Relaxed structures: amorphous Sn44Zn29In27 oxide

A learned potential made each cell by melting and quenching, and DFT then relaxed it at 0 K.

A cell of the glass, with its volume free (In10O60Sn17Zn11), relaxed in r2SCAN+rVV10:
98
Lattice="10.8116 0 0 0 10.8116 0 0 0 10.8116" pbc="T T T"
Zn 8.545 10.111 0.044
O 10.602 10.465 0.048
O 3.84 4.337 0.262
Sn 8.252 4.645 0.302
O 5.244 10.271 0.253
O 1.24 5.259 0.434
O 7.922 1.091 0.545
Sn 0.189 6.865 0.464
O 4.368 7.491 0.563
O 9.769 3.309 0.949
O 2.728 10.31 1.004
O 5.177 2.143 1.238
In 6.084 8.12 1.381
O 7.887 8.965 1.398
O 9.3 6.043 1.58
O 0.682 1.437 1.702
Sn 0.865 10.177 1.859
Sn 4.466 0.258 1.986
Sn 3.597 3.441 2.043
O 7.386 4.144 2.081
O 0.321 8.126 2.052
In 7.211 2.003 2.326
Sn 10.7 2.9 2.818
O 1.729 3.907 2.756
O 3.269 1.61 2.913
O 6.61 6.798 2.929
O 4.594 9.249 2.914
In 9.122 8.543 2.951
O 9.999 10.402 2.978
O 6.078 0.539 3.267
Sn 8.334 5.499 3.348
O 3.14 6.605 3.333
O 4.748 4.219 3.428
O 8.856 2.211 3.537
O 1.836 10.045 3.599
In 1.277 5.716 3.764
O 10.171 4.592 3.867
Sn 5.125 6.006 4.133
Sn 3.002 8.481 4.122
O 9.275 7.054 4.388
O 0.46 1.947 4.586
In 5.968 9.644 4.637
In 9.252 0.512 4.65
O 8.066 9.444 4.675
In 2.412 1.067 4.786
O 7.108 5.514 5
O 1.249 7.51 5.044
O 4.759 7.809 4.975
O 3.368 10.003 5.526
O 3.89 2.346 5.712
Zn 0.073 3.456 5.74
O 1.563 4.756 5.652
Zn 7.826 7.387 5.755
Zn 10.437 7.793 6.043
O 4.684 5.479 6.171
O 5.816 0.071 6.27
Zn 3.297 4.086 6.282
O 8.9 0.853 6.599
O 6.415 8.265 6.678
O 1.676 0.82 6.835
O 6.802 3.046 6.792
Zn 6.655 4.903 6.781
Zn 1.803 6.349 6.785
Sn 5.295 1.794 6.966
O 9.551 3.726 7.045
O 2.934 7.832 7.143
Sn 2.207 9.698 7.124
O 9.166 6.937 7.241
O 0.221 9.199 7.407
Sn 4.826 7.125 7.512
Zn 9.548 10.423 7.895
Sn 8.378 2.38 7.954
Zn 10.173 5.246 7.954
In 6.371 9.865 8.01
O 2.829 3.61 8.081
O 6.608 6.189 8.182
O 1.057 5.844 8.45
O 6.975 0.986 8.474
In 2.402 1.65 8.625
O 4.496 1.459 8.765
O 4.836 8.74 8.818
O 9.81 1.344 8.951
O 3.919 5.983 8.955
O 8.121 9.279 8.97
O 2.401 10.25 9.048
Sn 8.202 7.149 9.118
Zn 0.484 9.149 9.479
Sn 2.348 4.784 9.639
O 9.276 5.464 9.633
O 7.469 3.333 9.7
O 1.374 2.669 10.066
O 9.824 7.949 10.123
In 6.118 1.602 10.255
O 1.737 8.031 10.405
Sn 3.524 9.034 10.395
Zn 5.087 5.841 10.479
Sn 10.537 1.758 10.743
O 6.983 6.372 10.771

A cell of the glass, with its volume free (In10O60Sn17Zn11), relaxed in r2SCAN+rVV10:
98
Lattice="10.7383 0 0 0 10.7383 0 0 0 10.7383" pbc="T T T"
Sn 7.161 10.465 0.037
O 4.77 1.968 0.239
Sn 10.046 8.239 0.254
Zn 3.338 3.335 0.61
In 5.691 6.041 0.686
In 2.926 8.708 0.904
O 8.801 9.689 1.05
Zn 0.936 5.803 1.201
O 9.103 4.271 1.324
O 7.438 7.179 1.338
O 0.825 9.287 1.284
In 7.179 2.985 1.368
O 0.159 1.373 1.638
O 6.062 10.037 1.621
Zn 4.635 0.939 1.98
O 10.101 7.036 1.978
O 1.132 4.195 2.12
O 2.157 7.095 2.102
O 4.844 7.436 2.09
O 2.924 2.129 2.21
O 3.331 10.165 2.328
Sn 8.507 5.821 2.548
Sn 10.211 3.079 2.564
O 6.716 4.806 2.568
Zn 9.209 0.15 2.74
Zn 1.721 0.608 2.699
O 4.011 4.618 2.689
O 5.828 2.225 2.789
Sn 6.735 8.457 2.779
O 8.586 1.987 2.865
In 0.719 8.453 3.225
Sn 3.563 6.494 3.432
Sn 2.491 3.517 3.584
O 7.976 9.756 3.833
Sn 5.581 3.829 3.941
O 0.179 10.497 3.857
O 9.541 4.595 4.016
O 7.838 7.027 4.028
O 0.813 2.505 4.118
Zn 3.869 9.674 4.165
O 5.585 8.809 4.429
O 2.801 8.064 4.487
O 2.199 5.293 4.591
O 5.058 5.809 4.726
O 2.62 0.314 4.843
O 0.166 7.405 4.849
O 3.966 2.963 4.946
Zn 0.328 5.447 4.878
Sn 0.632 0.99 5.501
O 6.828 3.553 5.48
Zn 9.099 7.282 5.502
Sn 6.991 9.796 5.593
O 5.515 0.543 5.654
Zn 1.854 7.437 6.009
In 8.806 3.919 6.108
Sn 3.72 1.304 6.176
O 10.149 2.363 6.462
Sn 5.398 6.414 6.532
O 7.967 0.504 6.601
O 9.933 5.62 6.617
O 8.515 8.656 6.693
O 1.958 1.933 6.808
O 0.409 10.268 6.85
In 6.563 1.982 6.891
O 5.987 8.516 7.037
O 7.233 6.069 7.261
O 3.696 7.272 7.271
O 0.991 7.53 7.67
O 3.45 10.25 7.7
O 4.674 2.007 7.848
O 4.812 5.005 7.885
In 9.407 10.577 7.946
O 7.758 3.269 7.962
O 1.734 4.968 8.145
In 0.856 2.945 8.229
Sn 7.605 7.786 8.333
In 1.612 9.352 8.362
Sn 10.689 6.014 8.556
Sn 4.661 8.811 8.559
Zn 6.518 4.554 8.714
Sn 3.286 5.897 8.904
O 10.232 1.45 9.095
O 7.869 9.651 9.105
O 10.171 4.19 9.175
O 9.108 7.097 9.423
Sn 3.867 1.077 9.474
Zn 8.848 2.831 9.542
O 5.919 7.427 9.481
O 10.63 9.584 9.539
O 5.357 10.361 9.636
O 3.224 7.883 9.703
O 2.208 2.286 9.812
O 2.534 10.388 10.181
O 0.718 6.776 10.327
In 0.687 0.63 10.602
O 7.733 1.61 10.614
O 6.659 4.449 10.572
O 3.73 5.19 10.707

A cell of the glass, with its volume free (In10O60Sn17Zn11), relaxed in r2SCAN+rVV10:
98
Lattice="10.7496 0 0 0 10.7496 0 0 0 10.7496" pbc="T T T"
Sn 3.882 7.37 0.084
O 10.087 3.55 0.451
O 1.77 1.371 0.555
O 2.455 4.024 0.618
O 2.002 6.812 0.576
In 6.871 1.227 0.738
O 0.605 9.09 0.687
O 10.316 6.132 0.878
In 5.865 4.437 0.956
O 3.404 9.136 1.077
O 9.679 0.92 1.18
O 8.492 8.458 1.211
O 7.707 5.535 1.258
O 4.961 6.291 1.413
Sn 2.837 2.461 1.935
In 1.097 5.145 1.906
O 7.467 2.794 1.984
Sn 9.894 9.77 1.973
Zn 1.857 8.159 2.245
In 9.58 2.954 2.396
Sn 8.924 6.73 2.422
Zn 4.28 10.181 2.409
O 5.831 0.641 2.453
O 4.604 3.327 2.457
O 1.314 3.294 2.974
Zn 5.768 6.988 3.01
O 10.452 8.029 2.994
O 3.038 0.786 3.068
O 2.219 6.371 3.06
O 9.726 5.004 3.229
O 8.508 10.367 3.241
O 5.208 8.829 3.368
Sn 6.19 2.351 3.574
Zn 6.755 9.924 3.736
O 7.551 7.274 3.769
O 0.276 10.675 3.861
O 2.353 8.807 4.128
O 6.638 4.265 4.216
O 9.607 2.474 4.353
O 4.79 6.441 4.707
Sn 2.147 0.058 4.755
Sn 9.239 0.583 4.849
Zn 0.301 8.473 4.787
O 7.183 1.097 4.863
Zn 8.737 4.403 4.929
Sn 2.766 6.651 4.895
Zn 1.404 3.407 4.981
O 4.811 2.399 5.101
Sn 4.918 4.41 5.284
Zn 4.88 8.626 5.278
O 2.93 4.687 5.413
O 9.543 9.327 5.747
O 1.855 1.716 5.811
O 1.118 7.053 5.828
O 6.549 9.456 5.768
In 7.913 7.914 5.852
O 3.891 10.316 5.92
Zn 5.55 0.733 6.041
O 9.012 6.167 6.02
O 0.214 4.083 6.336
O 8.09 3.461 6.605
O 1.36 9.854 6.561
O 9.641 0.949 6.849
O 3.942 7.673 6.882
O 5.494 4.802 7.169
In 10.733 6.039 7.215
Zn 7.753 5.207 7.439
Sn 9.806 2.949 7.515
Zn 2.399 1.749 7.647
O 6.994 7.029 7.565
Sn 3.018 9.355 7.582
Sn 10.357 9.827 7.632
O 5.991 1.412 7.769
Sn 5.186 6.591 8.139
O 3.508 3.204 8.311
O 0.257 8.045 8.255
O 8.484 9.424 8.252
In 7.665 0.531 8.38
O 9.454 4.711 8.517
O 3.151 0.263 8.664
In 5.587 3.197 8.671
O 0.875 2.761 8.798
O 1.095 5.749 9.011
O 8.926 2.013 9.203
O 0.329 0.017 9.291
O 2.706 8.418 9.349
Sn 2.341 4.309 9.406
O 3.951 5.715 9.484
O 6.871 4.723 9.603
O 9.071 6.989 9.671
O 5.539 7.874 9.714
In 7.611 8.437 9.988
Sn 0.403 7.376 10.15
O 7.021 10.461 10.225
Sn 10.65 1.731 10.323
Sn 8.811 5.078 10.367
In 2.194 10.26 10.421
O 5.487 2.606 10.676

A cell of the glass, with its volume free (In12O64Sn17Zn12), relaxed in r2SCAN+rVV10:
105
Lattice="10.9128 0 0 0 10.9128 0 0 0 10.9128" pbc="T T T"
O 6.269 5.004 0.031
O 4.493 8.618 0.208
Sn 6.249 9.596 0.195
Sn 0.521 9.523 0.448
O 7.764 2.366 0.487
Sn 1.792 5.932 0.506
O 5.617 0.547 0.825
O 8.946 5.516 0.842
Sn 8.448 7.506 0.943
O 3.64 5.352 1.03
O 2.336 10.201 1.098
In 3.528 0.946 1.243
In 9.894 1.593 1.292
O 1.502 7.726 1.432
O 7.827 9.382 1.399
O 5.059 3.154 1.708
O 0.793 5.052 1.963
Sn 5.534 5.316 2.018
O 6.745 6.996 2.099
In 3.401 8.682 2.105
In 6.823 1.961 2.33
O 10.66 9.703 2.349
O 0.874 1.534 2.472
O 9.866 3.29 2.53
O 9.478 7.156 2.721
O 8.577 0.993 2.826
Sn 9.284 5.146 2.793
O 7.391 4.396 2.895
O 5.128 9.729 2.912
Zn 8.814 10.049 2.967
O 4.342 7.044 3.061
O 3.34 1.091 3.28
Sn 0.812 3.474 3.293
In 0.477 8.031 3.401
Zn 4.306 2.895 3.617
Sn 6.049 8.108 3.69
O 5.024 4.742 3.915
O 2.208 9.387 3.914
Sn 1.478 0.407 4.126
O 5.849 1.678 4.12
O 2.612 3.836 4.098
O 7.723 9.197 4.334
O 10.478 4.892 4.455
Zn 3.437 5.699 4.508
O 1.835 6.801 4.648
Zn 6.741 4.73 4.748
In 4.575 10.872 4.71
O 0.693 2.324 5.019
O 6.803 6.7 5.061
O 10.459 7.898 5.251
O 4.871 8.652 5.369
Zn 2.906 8.266 5.543
O 0.054 10.716 5.494
Zn 8.561 7.808 5.62
O 2.781 0.659 5.737
Sn 0.325 6.115 5.881
Zn 6.452 1.977 5.972
O 7.604 3.579 5.982
Zn 7.57 10.254 5.967
In 2.59 2.813 6.084
In 10.089 1.67 6.258
O 4.687 3.073 6.255
O 5.815 0.19 6.407
O 3.864 6.34 6.551
O 1.669 4.741 6.673
O 9.303 6.281 6.788
Sn 5.688 7.303 6.755
O 8.383 0.779 6.956
O 7.246 8.599 7.069
O 2.595 8.956 7.308
In 0.849 10.02 7.374
O 10.189 3.5 7.461
Sn 8.469 4.594 7.484
O 6.598 5.714 7.745
O 0.747 6.889 7.782
In 5.483 3.905 7.911
O 9.866 9.16 8.015
Zn 5.833 10.038 8.031
O 2.229 2.522 8.122
O 10.899 0.998 8.201
Sn 2.521 5.81 8.171
O 5.018 8.032 8.546
Sn 9.908 7.304 8.702
O 7.506 3.371 8.806
In 9.116 0.005 8.92
Zn 3.377 1.322 9.038
Sn 0.517 2.96 9.027
O 4.187 5.078 9.053
O 4.273 10.599 9.148
O 9.055 5.557 9.221
O 5.035 2.424 9.321
Sn 3.278 8.881 9.315
O 1.403 9.644 9.546
O 7.1 10.672 9.516
O 1.41 4.752 9.722
Zn 5.869 6.531 9.678
O 2.515 7.063 9.813
Zn 6.486 1.542 10.137
O 7.206 7.855 10.286
O 10.078 2.986 10.465
Sn 8.23 4.125 10.552
In 4.121 3.72 10.727
O 10.148 7.913 10.665
O 10.075 0.031 10.82
O 2.664 2.191 10.78

A cell of the glass, with its volume free (In10O60Sn17Zn11), relaxed in r2SCAN+rVV10:
98
Lattice="10.8093 0 0 0 10.8093 0 0 0 10.8093" pbc="T T T"
Sn 0.068 2.58 0.069
O 10.319 4.597 0.184
O 5.959 2.313 0.364
O 7.46 4.866 0.39
O 1.877 6.332 0.615
O 9.081 2.214 0.96
Sn 5.615 4.294 1.073
In 9.115 5.985 1.089
O 9.034 9.652 1.136
O 3.298 0.527 1.19
Zn 5.805 7.281 1.3
O 4.194 8.426 1.51
O 3.762 3.6 1.57
Zn 2.561 4.991 1.72
O 0.779 9.694 1.687
O 1.055 2.694 1.833
O 6.67 10.173 1.756
Zn 2.654 9.654 2.099
In 6.188 1.317 2.306
O 5.35 5.806 2.432
Sn 2.873 1.948 2.535
O 8.687 7.22 2.648
Zn 8.541 2.971 2.676
O 6.649 3.434 2.708
O 9.502 4.683 2.916
Sn 8.127 9.133 2.887
Zn 0.08 0.218 3.064
O 1.381 5.477 3.139
Zn 4.907 8.75 3.407
O 4.601 1.794 3.496
O 1.999 0.345 3.584
Sn 0.355 3.713 3.618
O 9.999 1.993 3.783
O 2.939 8.546 3.904
O 6.669 8.312 3.998
O 9.493 9.994 4.035
O 2.181 3.094 4.101
In 5.566 4.745 4.209
O 7.141 1.067 4.279
Sn 2.01 6.848 4.412
In 9.303 6.159 4.499
O 0.139 7.612 4.492
O 4.867 10.212 4.699
O 3.825 5.798 4.97
O 7.244 5.597 5.247
Sn 2.916 10.263 5.209
Zn 8.789 1.368 5.282
Sn 5.413 1.294 5.362
O 10.67 4.625 5.396
O 5.584 3.282 5.722
Zn 6.924 7.528 5.764
Sn 10.221 9.121 5.786
Zn 2.26 2.574 5.892
O 3.501 1.173 6.089
O 8.869 7.592 6.068
O 1.219 9.915 6.11
O 1.991 6.931 6.382
O 8.601 3 6.545
O 9.285 10.796 6.568
O 3.615 9.238 6.919
In 6.952 4.278 6.986
Sn 3.412 5.699 7.025
O 0.783 2.132 7.185
Sn 10.359 3.681 7.194
O 2.705 3.934 7.198
O 5.926 0.572 7.295
O 5.312 5.708 7.52
O 6.723 8.214 7.596
O 10.698 8.511 7.714
In 1.905 8.48 7.827
Sn 5.279 9.542 7.902
O 10.584 5.423 8.147
In 9.262 7.213 8.275
In 9.63 0.629 8.465
Zn 2.399 2.57 8.499
O 7.805 5.765 8.493
O 6.4 3.264 8.752
O 2.431 6.461 8.816
O 9.744 2.728 9.048
O 3.639 1.28 9.106
Sn 6.127 6.692 9.113
O 4.572 8.006 9.052
Sn 5.638 1.481 9.223
O 9.138 9.51 9.404
O 7.727 0.927 9.626
Sn 0.896 5.533 9.841
O 5.621 10.296 9.78
O 1.591 3.572 9.932
O 1.883 9.137 9.905
O 0.402 0.624 10.116
In 7.983 3.108 10.176
Zn 2.499 0.233 10.283
O 10.272 7.218 10.36
O 4.977 5.845 10.6
In 3.314 7.535 10.603
Sn 7.485 9.897 10.61
O 7.032 7.843 10.684
Sn 10.717 9.259 10.776

A cell of the glass, with its volume free (In10O60Sn17Zn11), relaxed in r2SCAN+rVV10:
98
Lattice="10.7699 0 0 0 10.7699 0 0 0 10.7699" pbc="T T T"
O 4.408 8.426 0.021
Zn 3.182 4.44 0.07
Sn 8.963 7.268 0.14
O 9.957 0.127 0.286
O 2.078 10.129 0.569
O 7.55 1.107 0.876
O 6.574 3.708 0.931
O 7.908 8.77 0.894
O 1.954 7.023 1.032
O 4.404 0.838 1.059
In 1.951 1.219 1.391
O 9.888 5.937 1.381
O 2.898 3.029 1.485
O 4.121 5.323 1.554
Zn 6.157 5.627 1.568
Sn 10.765 4.088 1.683
Sn 3.778 7.372 1.673
O 0.317 2.181 2.138
O 5.68 7.424 2.075
Sn 8.321 10.426 2.089
O 6.245 10.159 2.569
Zn 1.082 6.827 2.738
Sn 4.854 0.699 3.036
In 7.264 3.169 3.046
O 9.325 3.788 3.134
Sn 3.444 3.929 3.113
O 10.161 10.437 3.061
O 2.894 0.469 3.243
O 5.191 2.679 3.189
O 1.305 4.808 3.242
O 7.158 5.425 3.271
O 2.836 7.59 3.508
Zn 6.368 8.404 3.5
O 8.017 1.245 3.672
Zn 10.024 1.681 3.676
O 10.34 7.355 3.746
O 8.107 9.19 3.966
In 9.13 5.702 4.07
O 4.346 5.243 4.278
Sn 10.146 9.112 4.673
O 2.682 2.96 4.756
O 5.324 0.157 4.985
O 5.535 7.47 4.965
In 2.077 0.889 5.069
Sn 6.194 5.438 5.096
O 7.157 3.691 5.208
Sn 7.376 10.753 5.222
Sn 3.554 6.923 5.264
O 1.152 9.771 5.327
O 0.249 2.086 5.373
Sn 1.161 4.014 5.587
O 10.186 4.964 5.818
O 7.887 6.372 5.844
O 9.314 10.585 5.939
O 2.345 5.559 6.175
O 9.972 7.982 6.535
O 7.194 9.248 6.577
O 3.451 8.256 6.721
O 5.141 5.781 6.842
O 7.069 1.111 6.857
Zn 10.33 1.137 6.94
Zn 6.23 7.642 6.866
O 2.807 0.53 7.008
In 4.954 0.74 7.044
O 4.885 2.87 7.001
Zn 1.84 9.372 7.084
In 6.97 3.127 7.188
Sn 9.3 6.116 7.316
O 1.635 3.361 7.593
In 3.677 4.448 7.667
Sn 8.847 9.276 7.718
O 7.971 4.717 8.174
O 10.61 10.286 8.197
O 9.648 2.182 8.397
Zn 2.875 1.701 8.698
O 10.61 5.397 8.716
O 5.885 8.027 8.683
O 8.706 7.492 8.785
In 3.896 7.753 8.758
O 1.927 8.657 8.933
O 4.584 0.563 9.136
Sn 0.347 3.368 9.217
O 3.077 5.882 9.194
O 7.85 10.248 9.19
O 7.094 2.488 9.34
O 3.974 3.271 9.533
Sn 8.647 1.155 9.946
O 1.326 1.628 9.878
In 1.207 6.609 9.88
Sn 0.638 9.96 10.019
Sn 7.812 4.245 10.146
Zn 6.512 8.885 10.234
O 10.663 8.14 10.513
In 5.413 2.117 10.601
Zn 3.873 10.225 10.562
O 9.515 3.34 10.727
O 1.159 4.47 10.76
O 7.372 6.072 10.769
